Relaxed structures from a DFT study of the Σ59 (553)[1-10] symmetric tilt grain boundary in CsCl-type NiAl

They can include metastable forms and reference structures, such as a clean host or a free molecule. Learned potentials proposed many of the starting structures, and made any amorphous part.

One form of the boundary (68 Al and 68 Ni atoms), relaxed in r2SCAN:
136
Lattice="4.05 0 0 -2.025 15.5542 0 0 0 26.0995" pbc="T T T"
Al 2.025 1.055 0.046
Ni 2.025 5.846 0.166
Al 2.025 10.499 0.496
Ni 2.025 15.272 0.615
Al 0 4.517 0.715
Ni 0 9.192 1.078
Al 0 13.94 1.183
Ni 2.025 3.209 1.292
Al 2.025 7.919 1.622
Ni 2.025 12.612 1.813
Al 0 1.822 1.873
Ni 0 6.615 2.139
Al 0 11.282 2.327
Ni 2.025 0.447 2.485
Al 2.025 5.334 2.535
Ni 2.025 10.039 2.961
Ni 0 3.993 3.1
Al 2.025 14.706 3.077
Al 0 8.648 3.52
Ni 0 13.346 3.503
Al 2.025 2.565 3.614
Ni 2.025 7.315 4.073
Ni 0 1.289 4.344
Al 2.025 12.208 4.51
Ni 2.025 4.625 4.718
Ni 0 10.774 4.675
Al 0 6.084 4.798
Al 0 15.456 4.843
Al 2.025 9.488 5.369
Al 0 3.481 5.53
Ni 2.025 2.201 5.936
Ni 0 13.025 5.945
Ni 0 8.271 5.96
Al 2.025 14.316 6.414
Al 2.025 4.671 6.985
Al 0 10.698 7.038
Ni 0 15.524 7.178
Al 0 1.412 7.378
Ni 0 6.082 7.41
Al 2.025 7.501 7.489
Ni 2.025 12.115 7.591
Ni 2.025 2.588 8.328
Al 0 13.408 8.287
Ni 0 8.615 8.462
Al 0 3.967 8.712
Ni 2.025 14.804 8.848
Al 2.025 9.978 8.877
Ni 2.025 5.371 9.221
Ni 0 11.259 9.43
Al 2.025 0.53 9.489
Al 0 6.602 9.788
Ni 0 1.872 10.004
Al 2.025 12.621 10.061
Ni 2.025 7.913 10.213
Al 2.025 3.244 10.595
Ni 0 13.96 10.657
Al 0 9.209 10.812
Ni 0 4.557 11.135
Al 2.025 15.288 11.274
Ni 2.025 10.513 11.353
Al 2.025 5.847 11.666
Ni 2.025 1.109 11.838
Al 0 11.837 11.905
Ni 0 7.153 12.211
Al 0 2.423 12.42
Ni 2.025 13.158 12.508
Al 2.025 8.426 12.717
Ni 2.025 3.732 13.001
Al 0 14.5 13.095
Ni 0 9.708 13.215
Al 0 5.056 13.546
Ni 0 0.282 13.665
Al 2.025 11.037 13.765
Ni 2.025 6.362 14.128
Al 2.025 1.614 14.233
Ni 0 12.345 14.342
Al 0 7.635 14.672
Ni 0 2.942 14.863
Al 2.025 13.732 14.923
Ni 2.025 8.94 15.189
Al 2.025 4.272 15.377
Ni 0 15.107 15.535
Al 0 10.22 15.585
Ni 0 5.515 16.01
Al 0 0.848 16.127
Ni 2.025 11.562 16.15
Ni 2.025 2.208 16.553
Al 2.025 6.906 16.57
Al 0 12.99 16.664
Ni 0 8.239 17.122
Ni 2.025 14.265 17.393
Al 0 3.346 17.56
Ni 2.025 4.78 17.725
Al 2.025 9.47 17.847
Ni 0 10.929 17.768
Al 2.025 0.098 17.893
Al 0 6.066 18.419
Al 2.025 12.074 18.58
Ni 2.025 2.529 18.995
Ni 2.025 7.284 19.009
Ni 0 13.353 18.986
Al 0 1.238 19.463
Al 0 10.883 20.035
Al 2.025 4.857 20.088
Ni 2.025 0.03 20.228
Al 2.025 14.142 20.427
Al 0 8.053 20.539
Ni 2.025 9.472 20.459
Ni 0 3.439 20.64
Al 2.025 2.146 21.336
Ni 0 12.966 21.378
Ni 2.025 6.939 21.511
Al 2.025 11.587 21.762
Ni 0 0.75 21.898
Al 0 5.576 21.927
Ni 0 10.183 22.27
Ni 2.025 4.295 22.479
Al 0 15.024 22.539
Al 2.025 8.952 22.838
Al 0 2.934 23.11
Ni 2.025 13.682 23.053
Ni 0 7.642 23.263
Al 0 12.31 23.644
Ni 2.025 1.594 23.706
Al 2.025 6.345 23.862
Ni 2.025 10.997 24.185
Al 0 0.266 24.324
Ni 0 5.041 24.402
Al 0 9.707 24.716
Ni 0 14.446 24.888
Al 2.025 3.718 24.955
Ni 2.025 8.401 25.261
Al 2.025 13.131 25.47
Ni 0 2.396 25.558
Al 0 7.128 25.767
Ni 0 11.822 26.05

One form of the boundary (66 Al and 66 Ni atoms), relaxed in r2SCAN:
132
Lattice="4.05 0 0 -2.025 15.5542 0 0 0 25.42" pbc="T T T"
Ni 1.012 13.058 0.098
Al 3.037 2.251 0.271
Ni 3.037 7.007 0.385
Al -1.012 11.769 0.701
Ni 1.012 0.953 0.886
Al 1.012 5.693 0.916
Ni 1.012 10.442 1.122
Al 1.012 15.178 1.439
Ni 3.037 4.405 1.498
Al -1.012 9.126 1.723
Ni -1.012 13.862 1.982
Al 1.012 3.068 2.112
Ni 1.012 7.803 2.228
Al 1.012 12.563 2.519
Ni 3.037 1.73 2.723
Al 3.037 6.512 2.802
Ni -1.012 11.242 3.116
Al 1.012 0.388 3.319
Ni 1.012 5.189 3.369
Al 1.012 9.929 3.509
Al 3.037 3.863 3.953
Ni 1.012 14.6 3.981
Ni -1.012 8.712 4.11
Al -1.012 13.318 4.445
Ni 1.012 2.534 4.545
Al 1.012 7.317 4.613
Ni 1.012 11.955 4.856
Al 3.037 1.183 5.132
Ni 3.037 6.005 5.198
Al 1.012 4.653 5.812
Ni 1.012 9.438 5.843
Al -1.012 10.856 5.752
Ni -1.012 15.413 5.777
Ni 3.037 3.27 6.379
Al -1.012 8.193 6.409
Al 1.012 13.905 6.379
Al 1.012 1.988 7.036
Ni 1.012 6.883 7.001
Ni 1.012 11.44 7.358
Ni 3.037 0.575 7.455
Al 3.037 5.449 7.517
Al -1.012 12.451 8.116
Ni 1.012 4.206 8.329
Al 1.012 9.089 8.353
Ni 3.037 7.561 8.594
Al 3.037 2.853 8.742
Ni 1.012 13.763 8.769
Al -1.012 15.201 8.757
Al 1.012 6.504 9.438
Ni -1.012 10.169 9.355
Ni 3.037 5.23 9.826
Ni 3.037 0.638 9.941
Al 1.012 11.528 9.86
Al 1.012 1.973 10.369
Ni -1.012 12.882 10.502
Al -1.012 8.012 10.789
Ni 3.037 3.145 11.108
Ni 1.012 9.39 11.15
Al 1.012 14.11 11.156
Al 1.012 4.57 11.324
Ni -1.012 15.402 11.629
Al -1.012 10.701 11.751
Ni 3.037 5.871 12.139
Al 3.037 1.116 12.32
Ni 1.012 11.985 12.354
Al 1.012 7.219 12.517
Ni 1.012 2.497 12.808
Al -1.012 13.303 12.981
Ni -1.012 8.548 13.095
Al 3.037 3.785 13.411
Al 1.012 9.861 13.626
Ni 1.012 14.601 13.596
Ni 1.012 5.113 13.832
Al 1.012 0.377 14.149
Ni -1.012 11.149 14.208
Al 3.037 6.429 14.433
Ni 3.037 1.692 14.692
Al 1.012 12.486 14.822
Ni 1.012 7.751 14.938
Al 1.012 2.991 15.229
Ni -1.012 13.824 15.433
Al -1.012 9.042 15.512
Ni 3.037 4.313 15.826
Al 1.012 15.167 16.029
Ni 1.012 10.365 16.079
Al 1.012 5.625 16.219
Ni 1.012 0.954 16.691
Al -1.012 11.691 16.663
Ni 3.037 6.842 16.82
Al 3.037 2.237 17.155
Al 1.012 8.238 17.323
Ni 1.012 13.02 17.255
Ni 1.012 3.599 17.566
Al -1.012 14.372 17.842
Ni -1.012 9.549 17.908
Ni 3.037 0.141 18.487
Al 3.037 4.698 18.462
Al 1.012 10.901 18.522
Ni 1.012 6.116 18.553
Al 1.012 1.649 19.089
Al 3.037 7.361 19.119
Ni -1.012 12.284 19.089
Ni 1.012 8.671 19.711
Al 1.012 13.566 19.746
Ni 1.012 4.114 20.068
Al -1.012 10.105 20.227
Ni -1.012 14.979 20.165
Al 3.037 3.103 20.826
Ni 1.012 11.348 21.039
Al 1.012 6.466 21.063
Ni -1.012 7.993 21.304
Al 3.037 0.353 21.467
Ni 1.012 1.791 21.479
Al -1.012 12.701 21.452
Ni 3.037 5.385 22.065
Al 1.012 9.05 22.148
Ni -1.012 10.324 22.536
Al 1.012 4.026 22.57
Ni -1.012 14.917 22.651
Al 1.012 13.581 23.079
Ni 3.037 2.672 23.212
Al 3.037 7.543 23.499
Ni -1.012 12.409 23.818
Al 1.012 1.444 23.866
Ni 1.012 6.164 23.86
Al 1.012 10.984 24.034
Ni 3.037 0.152 24.339
Al 3.037 4.853 24.461
Ni -1.012 9.683 24.849
Al -1.012 14.438 25.03
Ni 1.012 3.57 25.064
Al 1.012 8.335 25.227

One form of the boundary (72 Al and 72 Ni atoms), relaxed in r2SCAN:
144
Lattice="4.05 0 0 -2.025 15.5542 0 0 0 27.5611" pbc="T T T"
Al 1.012 1.86 0.005
Ni 1.012 6.592 0.3
Al 1.012 11.288 0.546
Ni 3.037 0.532 0.589
Al 3.037 5.281 0.773
Ni -1.012 9.974 1.137
Al -1.012 14.75 1.183
Ni 1.012 3.988 1.341
Al 1.012 8.683 1.691
Ni 1.012 13.422 1.765
Al 3.037 2.639 1.858
Ni 3.037 7.384 2.153
Ni 1.012 1.322 2.445
Al -1.012 12.111 2.38
Al 1.012 6.074 2.732
Ni 1.012 10.785 3.006
Al 1.012 15.523 2.976
Ni 3.037 4.748 3.144
Al -1.012 9.493 3.593
Ni -1.012 14.241 3.666
Al 1.012 3.398 3.763
Ni 3.037 2.012 4.214
Ni 1.012 8.174 4.195
Al 1.012 12.919 4.174
Al 3.037 6.879 4.506
Ni -1.012 11.685 4.831
Al 1.012 0.824 4.919
Ni 1.012 5.515 5.167
Ni 1.012 15.002 5.327
Al 3.037 4.097 5.387
Al 1.012 10.277 5.448
Ni -1.012 8.917 6.055
Al -1.012 13.918 6.411
Ni 1.012 12.464 6.533
Al 3.037 1.521 6.617
Ni 1.012 3.076 6.559
Ni 3.037 6.103 6.643
Al 1.012 7.598 6.789
Al -1.012 11.188 7.236
Ni 1.012 14.782 7.801
Al 3.037 3.99 7.861
Ni 1.012 10.004 7.859
Ni 1.012 5.404 8.099
Al 1.012 0.593 8.251
Al 3.037 6.683 8.832
Al 1.012 12.498 8.901
Ni 3.037 1.798 8.996
Ni 1.012 7.953 9.332
Al 1.012 3.199 9.447
Al -1.012 9.374 9.437
Ni -1.012 13.95 9.453
Ni 3.037 4.507 10.133
Al 1.012 15.242 10.143
Ni 1.012 10.473 10.367
Al 1.012 5.841 10.582
Ni 1.012 1.065 10.708
Al -1.012 11.834 10.771
Ni 3.037 7.219 11.131
Al 3.037 2.4 11.344
Ni 1.012 13.108 11.302
Al 1.012 8.451 11.684
Ni 1.012 3.756 11.909
Al -1.012 14.467 11.93
Ni -1.012 9.76 12.108
Ni 3.037 0.261 12.52
Al 3.037 5.077 12.481
Al 1.012 11.067 12.712
Ni 1.012 6.379 13.015
Al 1.012 1.599 13.133
Ni -1.012 12.374 13.236
Al 3.037 7.669 13.545
Ni 3.037 2.956 13.737
Al 1.012 13.694 13.785
Ni 1.012 8.962 14.081
Al 1.012 4.266 14.327
Ni -1.012 15.022 14.37
Al -1.012 10.273 14.554
Ni 3.037 5.58 14.918
Al 3.037 0.804 14.963
Ni 1.012 11.566 15.122
Ni 1.012 2.132 15.545
Al 1.012 6.871 15.472
Al -1.012 12.916 15.638
Ni -1.012 8.17 15.934
Al 3.037 3.443 16.16
Ni 1.012 14.233 16.226
Al 1.012 9.48 16.513
Al 1.012 0.032 16.757
Ni 1.012 4.769 16.787
Ni -1.012 10.806 16.924
Ni 3.037 1.313 17.446
Al 3.037 6.061 17.373
Al 1.012 12.156 17.543
Al 1.012 2.635 17.955
Ni 1.012 7.38 17.975
Ni -1.012 13.543 17.995
Al -1.012 8.675 18.287
Ni 3.037 3.869 18.611
Al 1.012 14.731 18.7
Ni 1.012 10.039 18.947
Ni 1.012 0.552 19.107
Al 1.012 5.278 19.228
Al -1.012 11.457 19.168
Ni 3.037 6.637 19.836
Al 3.037 1.636 20.191
Ni 1.012 3.09 20.313
Ni 1.012 12.478 20.339
Ni -1.012 9.451 20.424
Al -1.012 14.034 20.398
Al 1.012 7.956 20.569
Al 3.037 4.367 21.016
Ni 1.012 0.772 21.582
Ni 1.012 5.55 21.639
Al -1.012 11.565 21.642
Ni 1.012 10.15 21.879
Al 1.012 14.961 22.031
Al -1.012 8.871 22.613
Al 1.012 3.057 22.681
Ni -1.012 13.756 22.777
Ni 1.012 7.601 23.113
Ni 3.037 1.604 23.234
Al 3.037 6.18 23.218
Al 1.012 12.356 23.227
Al 1.012 0.313 23.924
Ni -1.012 11.047 23.913
Ni 1.012 5.081 24.147
Al 1.012 9.713 24.362
Ni 1.012 14.489 24.489
Al 3.037 3.72 24.552
Ni -1.012 8.336 24.912
Ni 1.012 2.446 25.082
Al -1.012 13.154 25.125
Al 1.012 7.104 25.464
Al 3.037 1.087 25.71
Ni 1.012 11.799 25.69
Ni 3.037 5.794 25.889
Al -1.012 10.477 26.261
Ni -1.012 15.294 26.301
Al 1.012 4.488 26.492
Ni 1.012 9.175 26.796
Al 1.012 13.955 26.913
Ni 3.037 3.18 27.016
Al -1.012 7.885 27.325
Ni -1.012 12.598 27.517

The cleaved cell (68 Al and 68 Ni atoms), relaxed in r2SCAN:
136
Lattice="4.05 0 0 -2.025 15.5542 0 0 0 39.0995" pbc="T T F"
Ni 0 13.109 5.95
Al 2.025 14.378 6.187
Ni 2.025 0.07 6.901
Al 0 10.935 6.917
Al 0 1.412 7.235
Ni 2.025 12.223 7.475
Ni 2.025 2.618 7.956
Al 0 13.546 8.151
Al 0 3.98 8.3
Ni 0 8.816 8.288
Al 2.025 9.999 8.601
Ni 2.025 14.855 8.691
Ni 2.025 5.183 8.991
Al 2.025 0.592 9.215
Al 0 6.58 9.349
Ni 0 11.357 9.316
Ni 0 1.887 9.767
Ni 2.025 7.877 9.89
Al 2.025 12.69 9.886
Al 2.025 3.203 10.282
Ni 0 14.037 10.509
Al 0 9.209 10.573
Ni 0 4.523 10.805
Ni 2.025 10.541 11.075
Al 2.025 15.342 11.074
Al 2.025 5.841 11.323
Ni 2.025 1.127 11.61
Al 0 11.868 11.715
Ni 0 7.136 11.875
Al 0 2.445 12.173
Ni 2.025 13.2 12.311
Al 2.025 8.424 12.406
Ni 2.025 3.762 12.688
Al 0 14.541 12.909
Ni 0 9.712 12.965
Al 0 5.059 13.241
Ni 0 0.323 13.463
Al 2.025 11.041 13.513
Ni 2.025 6.365 13.798
Al 2.025 1.661 13.995
Ni 0 12.363 14.121
Al 0 7.626 14.368
Ni 0 2.972 14.629
Al 2.025 13.762 14.72
Ni 2.025 8.926 14.897
Al 2.025 4.296 15.087
Al 0 10.216 15.327
Ni 0 15.151 15.315
Ni 0 5.51 15.741
Al 0 0.888 15.911
Ni 2.025 11.572 15.892
Ni 2.025 2.25 16.319
Al 2.025 6.897 16.274
Al 0 13.014 16.433
Ni 0 8.226 16.834
Ni 2.025 14.305 17.189
Al 0 3.36 17.341
Ni 2.025 4.781 17.453
Al 2.025 9.472 17.549
Ni 0 10.937 17.504
Al 2.025 0.133 17.667
Al 0 6.076 18.147
Al 2.025 12.076 18.32
Ni 2.025 7.291 18.725
Ni 0 13.36 18.745
Ni 2.025 2.537 18.767
Al 0 1.24 19.241
Al 2.025 4.853 19.825
Al 0 10.908 19.771
Ni 2.025 0.023 19.999
Ni 2.025 9.491 20.169
Al 2.025 14.145 20.183
Al 0 8.061 20.269
Ni 0 3.432 20.419
Al 2.025 2.133 21.112
Ni 0 12.981 21.133
Ni 2.025 6.939 21.232
Al 2.025 11.603 21.488
Ni 0 0.74 21.678
Al 0 5.578 21.669
Ni 0 10.211 22.003
Ni 2.025 4.292 22.227
Al 0 15.023 22.316
Al 2.025 8.962 22.543
Ni 2.025 13.682 22.809
Al 0 2.919 22.877
Ni 0 7.652 22.98
Al 0 12.33 23.395
Ni 2.025 1.575 23.5
Al 2.025 6.344 23.594
Ni 2.025 11.016 23.897
Al 0 0.246 24.115
Ni 0 5.023 24.144
Al 0 9.722 24.423
Al 2.025 3.709 24.713
Ni 0 14.44 24.675
Ni 2.025 8.414 24.956
Al 2.025 13.146 25.236
Ni 0 2.375 25.331
Al 0 7.123 25.459
Ni 0 11.84 25.796
Al 2.025 1.033 25.937
Ni 2.025 5.824 26.02
Al 2.025 10.522 26.309
Ni 2.025 15.259 26.545
Al 0 4.492 26.584
Ni 0 9.225 26.85
Ni 2.025 3.186 27.14
Al 0 13.939 27.108
Al 2.025 7.909 27.367
Ni 2.025 12.631 27.68
Al 0 1.821 27.768
Ni 0 6.601 27.899
Al 0 11.305 28.197
Ni 2.025 0.465 28.382
Al 2.025 5.28 28.422
Ni 2.025 9.998 28.716
Ni 0 3.953 29.026
Al 2.025 14.697 29.037
Al 0 8.688 29.248
Al 2.025 2.636 29.53
Ni 0 13.361 29.506
Ni 2.025 7.363 29.762
Ni 0 1.317 30.205
Al 2.025 12.108 30.175
Al 0 6.058 30.3
Ni 0 10.718 30.513
Ni 2.025 4.74 30.779
Al 0 15.512 30.765
Al 2.025 9.493 31.212
Al 0 3.381 31.545
Ni 0 8.12 31.551
Ni 2.025 2.159 31.787
Al 2.025 6.909 32.264
Ni 0 5.563 32.586
Al 2.025 4.316 33.149

The cleaved cell (68 Al and 68 Ni atoms), relaxed in r2SCAN:
136
Lattice="4.05 0 0 -2.025 15.5542 0 0 0 39.0995" pbc="T T F"
Ni 0 10.555 6.038
Al 2.025 11.899 6.296
Al 2.025 9.217 6.394
Ni 0 12.924 7.153
Ni 0 8.356 7.329
Al 2.025 14.311 7.521
Al 2.025 4.797 8.034
Ni 0 15.505 8.222
Al 0 10.693 8.288
Al 0 1.358 8.573
Ni 0 6.125 8.613
Al 2.025 7.506 8.692
Ni 2.025 12.135 8.895
Ni 2.025 2.594 9.233
Al 0 13.444 9.446
Al 0 3.948 9.693
Ni 0 8.628 9.716
Ni 2.025 14.776 10.004
Al 2.025 9.987 10.115
Ni 2.025 5.314 10.377
Al 2.025 0.54 10.536
Ni 0 11.29 10.664
Al 0 6.567 10.943
Ni 0 1.871 11.07
Al 2.025 12.649 11.281
Ni 2.025 7.889 11.396
Al 2.025 3.199 11.619
Ni 0 13.999 11.833
Al 0 9.211 12.023
Ni 0 4.5 12.211
Al 2.025 15.309 12.404
Ni 2.025 10.532 12.555
Al 2.025 5.809 12.799
Ni 2.025 1.1 12.933
Al 0 11.857 13.105
Ni 0 7.134 13.354
Al 0 2.4 13.518
Ni 2.025 13.187 13.7
Al 2.025 8.415 13.886
Ni 2.025 3.7 14.081
Al 0 14.517 14.258
Ni 0 9.703 14.404
Al 0 5.023 14.655
Ni 0 0.28 14.813
Al 2.025 11.044 14.953
Ni 2.025 6.339 15.248
Al 2.025 1.608 15.353
Ni 0 12.359 15.523
Al 0 7.613 15.823
Ni 0 2.918 15.981
Al 2.025 13.745 16.106
Ni 2.025 8.93 16.353
Al 2.025 4.25 16.482
Ni 0 15.118 16.691
Al 0 10.218 16.759
Ni 0 5.479 17.132
Al 0 0.846 17.277
Ni 2.025 11.574 17.324
Ni 2.025 2.202 17.685
Al 2.025 6.88 17.699
Al 0 13.002 17.844
Ni 0 8.226 18.274
Ni 2.025 14.278 18.587
Al 0 3.329 18.697
Ni 2.025 4.755 18.846
Ni 0 10.934 18.934
Al 2.025 9.468 18.987
Al 2.025 0.11 19.052
Al 0 6.047 19.542
Al 2.025 12.07 19.752
Ni 2.025 2.522 20.138
Ni 2.025 7.279 20.134
Ni 0 13.352 20.164
Al 0 1.225 20.623
Al 2.025 4.859 21.212
Al 0 10.902 21.198
Ni 2.025 0.02 21.393
Al 0 8.064 21.646
Ni 2.025 9.487 21.593
Al 2.025 14.136 21.609
Ni 0 3.448 21.77
Al 2.025 2.141 22.479
Ni 2.025 6.953 22.632
Ni 0 12.957 22.562
Al 2.025 11.591 22.927
Al 0 5.592 23.042
Ni 0 0.743 23.065
Ni 0 10.198 23.422
Ni 2.025 4.299 23.603
Al 0 15.015 23.709
Al 2.025 8.972 23.97
Al 0 2.934 24.235
Ni 2.025 13.665 24.243
Ni 0 7.661 24.37
Al 0 12.32 24.839
Ni 2.025 1.587 24.859
Al 2.025 6.363 24.983
Ni 2.025 11.02 25.359
Al 0 0.247 25.501
Ni 0 5.047 25.507
Al 0 9.727 25.858
Al 2.025 3.729 26.07
Ni 0 14.448 26.068
Ni 2.025 8.439 26.388
Ni 0 2.397 26.681
Al 2.025 13.135 26.692
Al 0 7.138 26.848
Al 2.025 1.055 27.286
Ni 0 11.818 27.264
Ni 2.025 5.846 27.397
Al 2.025 10.524 27.78
Al 0 4.517 27.924
Ni 2.025 15.277 27.941
Ni 0 9.204 28.286
Ni 2.025 3.218 28.488
Al 0 13.94 28.473
Al 2.025 7.896 28.776
Al 0 1.867 29.114
Ni 2.025 12.58 29.179
Ni 0 6.596 29.267
Ni 2.025 0.538 29.699
Al 2.025 5.306 29.805
Al 0 11.279 29.758
Ni 2.025 9.868 30.093
Ni 0 4.023 30.316
Al 2.025 14.729 30.415
Al 0 8.673 30.78
Ni 0 13.54 30.755
Al 2.025 2.713 30.855
Ni 2.025 7.314 31.097
Ni 0 1.395 31.53
Al 0 6.111 31.799
Al 2.025 0.104 32.098
Ni 2.025 4.773 32.121
Al 0 3.533 32.831
Ni 2.025 2.272 33.061
